Relaxed structures from a DFT study of the aqueous cleavage of the Ti-N bond of Ti(OOH)(OH)2-NHTi(OH)3 (a cluster model of titanium nitride in peroxide) by HO2⁻ (keeping its O-O bond); 3 further explicit waters

They can include metastable forms and fragments. Learned potentials proposed many of the starting structures.

The reactants' complex (14 H, 1 N, 12 O and 2 Ti atoms, charge -1, singlet), relaxed in B3LYP-D4 in a continuum of water:
29
pbc="F F F"
O 1.143 -1.705 -2.651
O 1.817 -1.865 -1.368
Ti 1.898 0.032 -1.156
O 2.909 0.88 -2.457
O 2.529 0.29 0.374
N -0.016 0.824 -1.049
Ti -1.529 -0.526 -0.628
O -1.067 -1.319 0.99
O -3.174 0.345 -0.556
O -1.389 -1.632 -1.883
O 0.199 0.24 2.71
O 1.517 -0.342 2.732
O 0.635 -3.415 0.585
O -2.882 2.715 0.946
O -0.108 2.628 1.402
H 0.167 -1.804 -2.416
H 3.639 1.483 -2.247
H 0.229 -4.208 0.204
H -0.037 1.58 -0.349
H -0.525 -2.148 0.928
H -3.863 0.283 -1.234
H -0.315 -0.37 2.096
H 1.907 -0.073 1.845
H 1.057 -2.952 -0.176
H -0.233 1.252 -1.957
H -3.031 1.906 0.411
H -1.916 2.714 1.126
H 0.097 1.825 1.938
H 0.344 3.362 1.842

The products' complex (14 H, 1 N, 12 O and 2 Ti atoms, charge -1, singlet), relaxed in B3LYP-D4 in a continuum of water:
29
pbc="F F F"
O -2.863 1.356 -0.565
O -2.343 0.104 -0.048
Ti -1.544 -0.765 -1.594
O -0.364 0.449 -2.261
O -2.947 -0.965 -2.777
N 1.107 -1.548 1.526
Ti 0.494 0.271 2.42
O 1.022 1.448 1.329
O -1.325 0.11 2.424
O 1.19 0.447 4.122
O -0.595 -2.412 -1.649
O -1.066 -2.081 -0.299
O -0.8 2.981 0.018
O 2.065 0.82 -1.063
O 2.169 -1.95 -1.647
H -2.116 1.99 -0.362
H 0.534 0.628 -1.884
H -3.629 -1.651 -2.701
H 1.149 -2.327 2.19
H 1.754 1.093 -0.159
H -1.783 0.193 1.542
H 1.898 1.065 4.36
H -0.129 2.427 0.496
H -0.371 3.217 -0.819
H 2.015 -1.499 1.057
H 0.398 -1.792 0.805
H 2.656 1.523 -1.371
H 2.221 -0.996 -1.436
H 1.203 -2.137 -1.654

An intermediate (14 H, 1 N, 12 O and 2 Ti atoms, charge -1, singlet), relaxed in B3LYP-D4 in a continuum of water:
29
pbc="F F F"
O 2.48 0.931 0.042
O 1.219 1.252 -0.577
Ti -0.303 1.937 0.459
O -1.717 1.366 1.515
O 0.946 1.344 2.11
N -1.327 1.011 -1.215
Ti -1.578 -1.032 -1.076
O -2.907 -1.48 -1.961
O -0.036 -1.922 -1.694
O -1.885 -1.385 0.76
O -0.717 3.602 -0.294
O 0.078 3.709 0.927
O 1.996 -1.682 0.186
O 0.283 -1.261 2.368
O 1.473 0.111 -3.048
H 0.693 0.413 2.358
H -1.959 0.419 1.467
H 1.832 1.247 1.689
H -2.241 1.463 -1.32
H 0.189 -1.776 3.183
H -0.078 -2.678 -2.3
H -2.683 -1.843 1.063
H 0.975 -0.685 -2.774
H 1.468 -1.658 1.015
H -0.816 1.225 -2.078
H 1.323 -1.829 -0.52
H -0.565 -1.375 1.863
H 2.42 -0.072 0.075
H 1.438 0.647 -2.222

An intermediate (14 H, 1 N, 12 O and 2 Ti atoms, charge -1, singlet), relaxed in B3LYP-D4 in a continuum of water:
29
pbc="F F F"
O 1.541 -1.236 0.082
O 2.466 -0.617 1.028
Ti 1.949 1.172 0.443
O 2.533 1.15 -1.352
O 2.911 2.275 1.222
N 0.055 2.068 -0.013
Ti -1.677 0.952 -0.083
O -3.116 2.095 -0.329
O -1.554 -0.254 -1.472
O -1.699 0.203 1.438
O 0.626 0.88 2.462
O 1.144 -0.18 3.283
O -1.477 -3.031 -1.18
O -0.539 -2.288 1.35
O 0.583 0.428 -3.19
H 0.808 -1.621 0.653
H 3.158 1.816 -1.674
H -2.324 -3.477 -1.341
H -0.098 2.815 0.675
H -3.71 2.354 0.393
H -1.509 -1.232 -1.376
H -0.291 0.561 2.193
H 1.734 -0.631 2.622
H -0.838 -3.491 -1.747
H 0.168 2.548 -0.913
H -1.04 -1.443 1.454
H -0.924 -2.691 0.542
H 1.294 0.685 -2.558
H -0.175 0.191 -2.613

An intermediate (14 H, 1 N, 12 O and 2 Ti atoms, charge -1, singlet), relaxed in B3LYP-D4 in a continuum of water:
29
pbc="F F F"
O -0.666 2.861 3.391
O -1.493 1.668 3.286
Ti -1.153 1.048 1.511
O -2.018 -0.392 1.346
O -0.078 -2.241 1.583
N 0.798 0.319 1.615
Ti 1.477 -1.253 0.307
O 2.762 -2.031 1.014
O 2.241 0.068 -0.85
O 0.685 -2.286 -1.106
O -0.598 2.111 -0.203
O -1.916 2.395 0.358
O 1.337 0.39 -3.335
O -1.147 0.919 -2.355
O -1.906 -1.445 -1.261
H -0.33 -3.115 1.245
H 1.751 1.178 -3.717
H -0.905 -1.688 1.552
H 1.452 1.1 1.507
H -0.806 1.613 -1.104
H 3.152 0.357 -0.7
H 0.798 -3.248 -1.121
H -0.995 -1.835 -1.23
H -0.276 0.733 -2.792
H 0.927 -0.02 2.575
H 1.744 0.291 -2.428
H -1.472 0.034 -2.035
H -1.318 3.578 3.293
H -2.045 -1.107 -0.347
